Relaxed surfaces of P3O7 (Pnma)

Miller indices refer to the conventional cell with roughly a = 28.1 Å, b = 4.9 Å, c = 7.2 Å. A slab's termination, or an adsorbate's site, needn't be the most stable one. Unless it was free, the lattice is the bulk crystal's, which may come from another functional.

A (100) slab (56 O and 24 P atoms), relaxed in r2SCAN:
80
Lattice="4.9012 0 0 0 7.2755 0 0 0 39.8789" pbc="T T F"
P 3.676 1.904 6.824
O 0.003 0.907 7.215
O 2.447 0.907 7.215
O 3.676 5.235 7.185
P 1.225 0.825 8.212
O 3.676 2.849 8.176
P 3.676 4.41 8.376
O 1.225 6.544 8.526
O 1.225 1.76 9.315
O 0.012 4.561 9.345
O 2.439 4.561 9.345
P 1.225 5.497 9.698
O 3.676 7.213 10.15
O 1.225 5.958 11.077
P 3.676 0.4 11.528
O 2.46 1.335 11.882
O 4.892 1.335 11.882
O 3.676 4.128 11.863
O 3.676 6.609 12.688
P 1.225 1.414 12.863
P 3.676 5.052 12.972
O 1.225 2.972 13.145
O 1.225 0.493 13.973
O 0.01 4.973 13.953
O 2.441 4.973 13.953
P 1.225 4.038 14.305
O 3.676 2.319 14.755
O 1.225 3.575 15.683
P 3.676 1.87 16.138
O 2.462 0.936 16.497
O 4.89 0.936 16.497
O 3.676 5.415 16.517
O 3.676 2.921 17.302
P 1.225 0.765 17.46
P 3.676 4.481 17.62
O 1.225 6.486 17.651
O 0.003 4.544 18.605
O 2.448 4.544 18.605
O 1.225 1.579 18.664
P 1.225 5.543 19.015
P 3.676 1.733 20.864
O 3.676 5.696 21.215
O 2.454 2.732 21.274
O 4.898 2.732 21.274
O 3.676 0.789 22.228
P 1.225 2.795 22.259
P 3.676 6.51 22.419
O 1.225 4.355 22.577
O 1.225 1.861 23.362
O 0.011 6.34 23.382
O 2.439 6.34 23.382
P 1.225 5.406 23.741
O 3.676 3.701 24.196
O 1.225 4.957 25.124
P 3.676 3.237 25.574
O 2.46 2.302 25.926
O 4.892 2.302 25.926
O 3.676 6.783 25.905
O 3.676 4.303 26.734
P 1.225 2.224 26.907
P 3.676 5.861 27.016
O 1.225 0.666 27.191
O 1.225 3.147 28.016
O 0.009 5.941 27.997
O 2.441 5.941 27.997
P 1.225 6.875 28.351
O 3.676 1.318 28.802
O 1.225 0.062 29.729
P 3.676 1.778 30.181
O 2.462 2.714 30.534
O 4.889 2.714 30.534
O 3.676 5.516 30.564
O 3.676 0.731 31.353
P 1.225 2.866 31.503
O 1.225 4.427 31.703
P 3.676 6.451 31.666
O 1.225 2.04 32.693
O 2.454 6.369 32.664
O 4.898 6.369 32.664
P 1.225 5.372 33.055
